Relaxed structures: P63/mmc V2AlC(0001) on Fm-3m ZrO2(111)

12 cells of V2AlC(0001) on 7 of ZrO2(111), with [01-10] along [2-31]; the film is strained by −4.7% and −4.7% in the plane and +2.4% along its normal. The learned potential PET-MAD placed the film on the substrate, for up to three pairs of terminations. DFT then relaxed up to 6 Å on each side of the interface, with the rest of the substrate held and the rest of the film rigid, and the same atoms of each slab alone.

The interface (24 Al, 24 C, 98 O, 48 V and 49 Zr atoms), relaxed in r2SCAN+rVV10:
243
Lattice="-1.7963 9.3339 0 -7.1852 -6.2226 0 0 0 46.08" pbc="T T F"
O -7.182 -4.148 6.907
O -5.386 -1.037 6.907
O -1.793 -1.037 6.907
O -7.182 2.074 6.907
O -3.59 2.074 6.907
O -5.386 5.186 6.907
O -1.793 5.186 6.907
Zr -5.391 -3.12 7.701
Zr -7.187 -0.008 7.701
Zr -3.594 -0.008 7.701
Zr -5.391 3.103 7.701
Zr -1.798 3.103 7.701
Zr -3.594 6.214 7.701
Zr -1.798 9.326 7.701
O -7.183 -2.076 8.441
O -3.591 -2.076 8.441
O -5.387 1.035 8.441
O -1.794 1.035 8.441
O -7.183 4.146 8.441
O -3.591 4.146 8.441
O -1.794 7.258 8.441
O -5.388 -3.113 9.848
O -7.184 -0.002 9.848
O -3.592 -0.002 9.848
O -5.388 3.109 9.848
O -1.796 3.109 9.848
O -3.592 6.221 9.848
O -1.796 9.332 9.848
Zr -7.19 -2.076 10.594
Zr -3.597 -2.076 10.594
Zr -5.393 1.035 10.594
Zr -1.801 1.035 10.594
Zr -7.19 4.146 10.594
Zr -3.597 4.146 10.594
Zr -1.801 7.257 10.594
O -7.184 -4.15 11.323
O -5.388 -1.039 11.323
O -1.796 -1.039 11.323
O -7.184 2.073 11.323
O -3.592 2.072 11.323
O -5.388 5.184 11.323
O -1.796 5.184 11.323
O -7.185 -2.074 12.793
O -3.593 -2.074 12.793
O -5.389 1.037 12.793
O -1.796 1.037 12.793
O -7.185 4.148 12.793
O -3.593 4.148 12.793
O -1.796 7.26 12.793
Zr -7.185 -4.148 13.526
Zr -5.389 -1.037 13.526
Zr -1.796 -1.037 13.526
Zr -7.185 2.074 13.526
Zr -3.593 2.074 13.526
Zr -5.389 5.186 13.526
Zr -1.796 5.186 13.526
O -5.389 -3.111 14.259
O -7.185 0 14.259
O -3.593 0 14.259
O 0 0 14.259
O -5.389 3.111 14.259
O -1.796 3.111 14.259
O -3.593 6.223 14.259
O -7.185 -4.148 15.726
O -5.389 -1.037 15.726
O -1.796 -1.037 15.726
O -7.185 2.074 15.726
O -3.593 2.074 15.726
O -5.389 5.186 15.726
O -1.796 5.186 15.726
Zr -5.389 -3.111 16.459
Zr -7.185 0 16.459
Zr -3.593 0 16.459
Zr 0 0 16.459
Zr -5.389 3.111 16.459
Zr -1.796 3.111 16.459
Zr -3.593 6.223 16.459
O -7.185 -2.074 17.193
O -3.593 -2.074 17.193
O -5.389 1.037 17.193
O -1.796 1.037 17.193
O -7.185 4.148 17.193
O -3.593 4.148 17.193
O -1.796 7.26 17.193
O -5.389 -3.111 18.66
O -7.185 0 18.66
O -3.593 0 18.66
O 0 0 18.66
O -5.389 3.111 18.66
O -1.796 3.111 18.66
O -3.593 6.223 18.66
Zr -7.185 -2.074 19.393
Zr -3.593 -2.074 19.393
Zr -5.389 1.037 19.393
Zr -1.796 1.037 19.393
Zr -7.185 4.148 19.393
Zr -3.593 4.148 19.393
Zr -1.796 7.26 19.393
O -7.185 -4.148 20.126
O -5.389 -1.037 20.126
O -1.796 -1.037 20.126
O -7.185 2.074 20.126
O -3.593 2.074 20.126
O -5.389 5.186 20.126
O -1.796 5.186 20.126
O -5.32 1.035 21.532
O -1.853 1.013 21.544
O -7.185 -2.038 21.606
O -3.591 -2.047 21.644
O -7.181 4.148 21.577
O -3.583 4.119 21.573
O -1.826 7.24 21.582
Zr -3.594 2.102 22.241
Zr -7.23 -4.189 22.316
Zr -1.809 -1.072 22.337
Zr -5.405 -0.969 22.317
Zr -7.225 2.126 22.332
Zr -5.369 5.148 22.316
Zr -1.728 5.21 22.338
O -5.43 -3.132 22.984
O -0.099 -0.018 22.999
O -7.107 0.151 22.991
O -3.54 6.123 23.022
O -5.437 3.041 23.066
O -1.757 3.025 23.079
O -3.585 0.117 23.206
O -5.546 -1.126 24.526
O -5.444 5.323 24.498
O -1.482 5.277 24.543
O -7.108 -4.258 24.554
O -1.837 -1.332 24.658
O -7.372 2.27 24.677
O -3.582 3.642 24.714
Zr -5.447 -3.139 25.084
Zr -3.462 5.809 25.205
Zr -1.678 3.158 25.336
Zr -3.666 -0.287 25.381
Zr -0.34 -0.024 25.382
Zr -7.024 0.307 25.352
Zr -5.49 3.256 25.368
O -5.055 1.223 25.556
O -2.167 1.168 25.564
O -6.966 -2.561 26.504
O -4.134 -2.119 26.491
O -6.934 4.533 26.497
O -1.747 7.229 26.559
O -2.542 4.647 26.745
V -2.137 1.396 27.748
V -4.877 1.04 27.773
V -6.598 -4.216 27.895
V -5.719 -1.599 27.879
V -5.701 5.66 27.866
V -3.105 -1.176 28.011
V -6.632 3.165 28.029
V -3.861 3.64 27.953
V -1.155 4.066 28.039
V -2.931 6.167 28.015
V -2.122 8.68 28.048
V -7.554 0.507 28.066
C -3.355 0.459 29.023
C -5.994 -0.038 29.079
C -0.641 0.987 29.066
C -5.12 2.548 29.076
C -2.392 3.013 29.08
C -4.219 5.138 29.131
C -6.856 -2.673 29.172
C -4.254 -2.152 29.172
C -7.799 2.046 29.199
C -6.913 4.656 29.181
C -1.499 5.633 29.221
C -3.349 7.725 29.18
V -3.612 2.006 30.236
V -5.418 -3.164 30.347
V -7.173 -1.092 30.314
V -4.513 -0.557 30.293
V -1.849 -0.019 30.274
V -6.277 1.502 30.295
V -0.928 2.525 30.299
V -8.138 3.596 30.317
V -5.402 4.086 30.304
V -2.723 4.578 30.323
V -4.52 6.67 30.312
V -1.832 7.206 30.366
Al -6.61 -4.204 32.497
Al -5.712 -1.612 32.497
Al -3.018 -1.093 32.497
Al -7.508 0.462 32.497
Al -4.814 0.981 32.497
Al -2.119 1.5 32.497
Al -6.61 3.055 32.497
Al -3.916 3.574 32.497
Al -1.221 4.092 32.497
Al -5.712 5.648 32.497
Al -3.018 6.167 32.497
Al -2.119 8.759 32.497
V -5.411 -3.165 34.676
V -7.207 -1.09 34.676
V -4.513 -0.572 34.676
V -1.819 -0.053 34.676
V -6.309 1.502 34.676
V -3.615 2.021 34.676
V -0.92 2.539 34.676
V -8.106 3.577 34.676
V -5.411 4.095 34.676
V -2.717 4.614 34.676
V -4.513 6.688 34.676
V -1.819 7.206 34.676
C -6.909 -2.646 35.854
C -4.214 -2.128 35.854
C -6.011 -0.054 35.854
C -3.316 0.465 35.854
C -0.622 0.983 35.854
C -7.807 2.021 35.854
C -5.113 2.539 35.854
C -2.418 3.058 35.854
C -6.909 4.613 35.854
C -4.214 5.132 35.854
C -1.52 5.65 35.854
C -3.316 7.724 35.854
V -6.608 -4.203 37.017
V -5.71 -1.611 37.017
V -3.016 -1.092 37.017
V -7.506 0.463 37.017
V -4.812 0.982 37.017
V -2.117 1.5 37.017
V -6.608 3.056 37.017
V -3.914 3.575 37.017
V -1.219 4.093 37.017
V -5.71 5.649 37.017
V -3.016 6.168 37.017
V -2.117 8.76 37.017
Al -5.41 -3.167 39.227
Al -7.207 -1.092 39.227
Al -4.512 -0.574 39.227
Al -1.818 -0.055 39.227
Al -6.308 1.5 39.227
Al -3.614 2.019 39.227
Al -0.919 2.538 39.227
Al -8.105 3.575 39.227
Al -5.41 4.093 39.227
Al -2.716 4.612 39.227
Al -4.512 6.686 39.227
Al -1.818 7.204 39.227

The strained slab of P63/mmc V2AlC(0001) alone (24 Al, 24 C and 48 V atoms), relaxed in r2SCAN+rVV10:
96
Lattice="-1.7963 9.3339 0 -7.1852 -6.2226 0 0 0 25.6" pbc="T T F"
V -6.611 -4.207 7.176
V -5.713 -1.615 7.176
V -3.019 -1.097 7.176
V -7.509 0.459 7.177
V -4.815 0.978 7.176
V -2.12 1.497 7.176
V -6.611 3.052 7.176
V -3.917 3.571 7.176
V -1.222 4.089 7.175
V -5.714 5.645 7.176
V -3.019 6.163 7.176
V -2.12 8.756 7.176
C -6.917 -2.65 8.305
C -4.223 -2.131 8.305
C -6.019 -0.057 8.305
C -3.324 0.462 8.305
C -0.63 0.98 8.305
C -7.815 2.017 8.305
C -5.121 2.536 8.305
C -2.426 3.054 8.305
C -6.917 4.61 8.305
C -4.223 5.128 8.305
C -1.528 5.647 8.305
C -3.324 7.721 8.305
V -5.425 -3.167 9.494
V -7.221 -1.093 9.494
V -4.527 -0.574 9.494
V -1.833 -0.055 9.494
V -6.323 1.5 9.495
V -3.629 2.019 9.494
V -0.934 2.537 9.494
V -8.12 3.575 9.494
V -5.425 4.093 9.494
V -2.731 4.612 9.495
V -4.527 6.686 9.494
V -1.833 7.204 9.494
Al -6.619 -4.206 11.692
Al -5.72 -1.613 11.692
Al -3.026 -1.095 11.692
Al -7.517 0.461 11.692
Al -4.822 0.979 11.692
Al -2.128 1.498 11.692
Al -6.619 3.054 11.692
Al -3.924 3.572 11.692
Al -1.229 4.091 11.692
Al -5.72 5.646 11.692
Al -3.026 6.165 11.692
Al -2.128 8.758 11.692
V -5.419 -3.166 13.872
V -7.216 -1.092 13.872
V -4.521 -0.573 13.872
V -1.827 -0.055 13.872
V -6.318 1.501 13.872
V -3.623 2.019 13.872
V -0.928 2.538 13.872
V -8.114 3.575 13.872
V -5.419 4.093 13.872
V -2.725 4.612 13.872
V -4.521 6.686 13.872
V -1.827 7.205 13.872
C -6.917 -2.648 15.049
C -4.223 -2.13 15.049
C -6.019 -0.055 15.049
C -3.325 0.463 15.049
C -0.63 0.982 15.049
C -7.815 2.019 15.049
C -5.121 2.537 15.049
C -2.426 3.056 15.049
C -6.917 4.612 15.049
C -4.223 5.13 15.049
C -1.528 5.649 15.049
C -3.324 7.723 15.049
V -6.616 -4.205 16.212
V -5.718 -1.613 16.212
V -3.024 -1.094 16.212
V -7.515 0.462 16.212
V -4.82 0.98 16.212
V -2.126 1.499 16.212
V -6.616 3.055 16.212
V -3.922 3.573 16.212
V -1.228 4.092 16.212
V -5.718 5.647 16.212
V -3.024 6.166 16.212
V -2.126 8.758 16.212
Al -5.418 -3.168 18.422
Al -7.215 -1.094 18.422
Al -4.52 -0.575 18.422
Al -1.826 -0.057 18.422
Al -6.317 1.499 18.422
Al -3.622 2.017 18.422
Al -0.928 2.536 18.422
Al -8.113 3.573 18.422
Al -5.418 4.091 18.422
Al -2.724 4.61 18.422
Al -4.52 6.684 18.422
Al -1.826 7.203 18.422
